Relaxed structures: In0.5625Al0.4375P/In0.75Ga0.25P on In0.75Ga0.25P(001)

Each layer is strained to the substrate's lattice, and an alloy is one quasirandom cell.

Bulk In0.5625Al0.4375P, strained in its (001) plane (7 Al, 9 In and 16 P atoms), relaxed in r2SCAN+rVV10:
32
Lattice="8.1642 0 0 0 8.1642 0 0 0 11.2115" pbc="T T T"
Al 4.117 4.114 0.748
In 8.129 4.115 0.757
In 4.118 8.127 0.758
In 8.127 8.123 0.763
P 2.141 4.198 2.079
P 6.021 4.083 2.194
P 2.041 8.057 2.223
P 6.12 0 2.337
In 2.057 2.094 3.531
Al 6.106 2.09 3.539
Al 2.058 6.074 3.521
Al 6.106 6.075 3.53
P 4.082 6.02 4.817
P 8.163 6.007 4.789
P 4.194 2.14 4.931
P 8.053 2.149 4.902
Al 4.113 4.116 6.25
Al 8.132 4.114 6.243
In 8.125 8.127 6.248
In 4.117 8.128 6.252
P 2.041 4.085 7.477
P 6.122 4.199 7.592
P 2.048 0.004 7.679
P 6.111 8.06 7.796
In 2.063 2.101 9.082
In 6.104 2.1 9.084
In 2.062 6.068 9.08
Al 6.108 6.075 9.082
P 8.057 6.109 10.423
P 0.003 2.045 10.54
P 4.197 6.008 10.511
P 4.084 2.148 10.628

A superlattice of the two layers (11 Al, 5 Ga, 32 In and 48 P atoms), relaxed in r2SCAN:
96
Lattice="8.1642 0 0 0 8.1642 0 0 0 34.1285" pbc="T T T"
Al 4.095 4.102 0.777
In 8.15 4.101 0.769
In 4.096 8.141 0.815
In 8.148 8.138 0.779
P 2.138 4.18 2.124
P 6.026 4.084 2.193
P 6.132 -0.001 2.347
P 2.031 8.07 2.28
Al 6.11 2.092 3.549
Al 2.055 6.071 3.546
Al 6.111 6.073 3.538
In 2.054 2.095 3.587
P 4.088 6.018 4.828
P 8.16 6.004 4.806
P 8.043 2.149 4.93
P 4.207 2.14 4.954
Al 4.119 4.117 6.265
Al 8.13 4.115 6.259
In 4.122 8.124 6.267
In 8.122 8.123 6.267
P 2.042 4.086 7.484
P 6.126 4.202 7.605
P 2.049 0.004 7.692
P 6.112 8.06 7.815
In 2.062 2.106 9.092
In 6.111 2.104 9.094
In 2.06 6.067 9.091
Al 6.113 6.073 9.092
P 8.056 6.106 10.436
P 4.201 5.997 10.508
P 0.004 2.047 10.558
P 4.087 2.158 10.63
In 4.122 8.124 11.939
Al 4.122 4.117 11.972
In 8.125 4.117 11.989
In 8.121 8.12 11.988
P 2.146 4.207 13.297
P 6.018 4.086 13.431
P 2.062 8.046 13.409
P 6.095 -0.001 13.542
In 2.079 2.08 14.706
Al 2.077 6.087 14.734
Al 6.09 2.078 14.76
Al 6.092 6.09 14.755
P 8.077 2.062 16.047
P 0.007 6.097 15.959
P 4.08 6.021 16.068
P 4.173 2.143 16.155
Ga 4.096 4.105 17.505
In 8.157 4.107 17.539
In 4.093 8.14 17.492
In 8.155 8.138 17.492
P 2.165 4.098 18.9
P 6.004 4.108 18.915
P 2.053 8.148 18.973
P 6.113 8.143 18.988
In 2.106 2.057 20.418
In 6.06 2.059 20.417
In 2.11 6.107 20.476
In 6.065 6.108 20.469
P 8.163 2.053 21.81
P 8.157 6.116 21.874
P 4.084 2.041 22.021
P 4.103 6.126 22.081
Ga 4.095 0.027 23.347
In 8.14 0.028 23.326
Ga 4.097 4.058 23.339
In 8.141 4.058 23.324
P 2.145 0.003 24.681
P 6.021 3.984 24.743
P 2.136 4.079 24.656
P 6.008 0.102 24.768
In 2.089 2.056 26.157
Ga 6.058 2.06 26.151
In 2.102 6.108 26.157
In 6.066 6.111 26.155
P 8.056 2.033 27.463
P 4.176 2.135 27.621
P 0.001 6.136 27.564
P 4.085 6.024 27.724
In 8.141 0.031 29.038
Ga 4.103 4.054 29.042
In 8.146 4.055 28.999
In 4.099 0.025 29.053
P 2.136 4.048 30.391
P 6.031 4.064 30.426
P 2.045 0.023 30.518
P 6.114 0.015 30.555
In 2.084 6.081 31.936
In 2.082 2.075 31.996
In 6.084 2.079 32.009
In 6.086 6.083 31.954
P 0.004 2.045 33.442
P 8.163 6.112 33.381
P 4.09 6.024 33.511
P 4.079 2.135 33.57
